Relaxed crystal structures

Ti3GeO8 (C222), relaxed in r2SCAN+U+rVV10:
{"group": "C222", "cell": {"a": 5.297, "b": 9.537, "c": 5.298}, "sites": [["Ti", "2a", 0, 0, 0], ["Ti", "4k", 0.25, 0.25, 0.7495], ["Ge", "2c", 0.5, 0, 0.5], ["O", "4g", 0, 0.2051, 0], ["O", "4h", 0, 0.3007, 0.5], ["O", "8l", 0.247, 0.4598, 0.7453]]}

Ti3GeO8 (Cmmm), relaxed in r2SCAN+U+rVV10:
{"group": "Cmmm", "cell": {"a": 6.409, "b": 6.424, "c": 5.893}, "sites": [["Ge", "2a", 0, 0, 0], ["Ti", "2d", 0, 0, 0.5], ["Ti", "4l", 0, 0.5, 0.2476], ["O", "4g", 0.2988, 0, 0], ["O", "4h", 0.305, 0, 0.5], ["O", "8n", 0, 0.1928, 0.2421]]}

Ca2Ti3O8 (C2/m), relaxed in r2SCAN+U+rVV10:
{"group": "C2/m", "cell": {"a": 11.091, "b": 6.066, "c": 5.051, "beta": 110.54}, "sites": [["Ca", "4i", 0.2751, 0, 0.8387], ["Ti", "2a", 0, 0, 0], ["Ti", "4h", 0, 0.2659, 0.5], ["O", "4i", 0.0996, 0, 0.4062], ["O", "4i", 0.3958, 0, 0.5473], ["O", "8j", 0.104, 0.2202, 0.8937]]}

Sr4Ti3O10 (I4/mmm), relaxed in r2SCAN+U+rVV10:
{"group": "I4/mmm", "cell": {"a": 3.897, "c": 28.092}, "sites": [["Sr", "4e", 0, 0, 0.2974], ["Sr", "4e", 0, 0, 0.4314], ["Ti", "2a", 0, 0, 0], ["Ti", "4e", 0, 0, 0.1401], ["O", "4c", 0, 0.5, 0], ["O", "4e", 0, 0, 0.0695], ["O", "4e", 0, 0, 0.2095], ["O", "8g", 0, 0.5, 0.1389]]}

Sc2TiO5 (Cmc21), relaxed in r2SCAN+U+rVV10:
{"group": "Cmc2_1", "cell": {"a": 3.839, "b": 10.127, "c": 10.221}, "sites": [["Sc", "4a", 0, 0.1372, 0], ["Sc", "4a", 0, 0.1937, 0.3128], ["Ti", "4a", 0, 0.1336, 0.6228], ["O", "4a", 0, 0.0378, 0.1823], ["O", "4a", 0, 0.0536, 0.4546], ["O", "4a", 0, 0.2289, 0.8049], ["O", "4a", 0, 0.3004, 0.4963], ["O", "4a", 0, 0.3151, 0.1332]]}

Sc2TiO5 (Cmcm), relaxed in r2SCAN+U+rVV10:
{"group": "Cmcm", "cell": {"a": 3.866, "b": 10.238, "c": 10.049}, "sites": [["Ti", "4c", 0, 0.1789, 0.25], ["Sc", "8f", 0, 0.1414, 0.5649], ["O", "4c", 0, 0.7372, 0.25], ["O", "8f", 0, 0.0488, 0.1204], ["O", "8f", 0, 0.2995, 0.0839]]}

TiSn2O6 (P42/mnm), relaxed in r2SCAN+U+rVV10:
{"group": "P4_2/mnm", "cell": {"a": 4.69, "c": 9.388}, "sites": [["Ti", "2a", 0, 0, 0], ["Sn", "4e", 0, 0, 0.3338], ["O", "4f", 0.2972, 0.2972, 0], ["O", "8j", 0.3087, 0.3087, 0.3393]]}

Ti2GeO6 (P42/mnm), relaxed in r2SCAN+U+rVV10:
{"group": "P4_2/mnm", "cell": {"a": 4.521, "c": 8.824}, "sites": [["Ge", "2a", 0, 0, 0], ["Ti", "4e", 0, 0, 0.3344], ["O", "4f", 0.2992, 0.2992, 0], ["O", "8j", 0.3076, 0.3076, 0.3387]]}

TiGe2O6 (P42/mnm), relaxed in r2SCAN+U+rVV10:
{"group": "P4_2/mnm", "cell": {"a": 4.462, "c": 8.72}, "sites": [["Ti", "2a", 0, 0, 0], ["Ge", "4e", 0, 0, 0.3335], ["O", "4f", 0.3105, 0.3105, 0], ["O", "8j", 0.302, 0.302, 0.329]]}
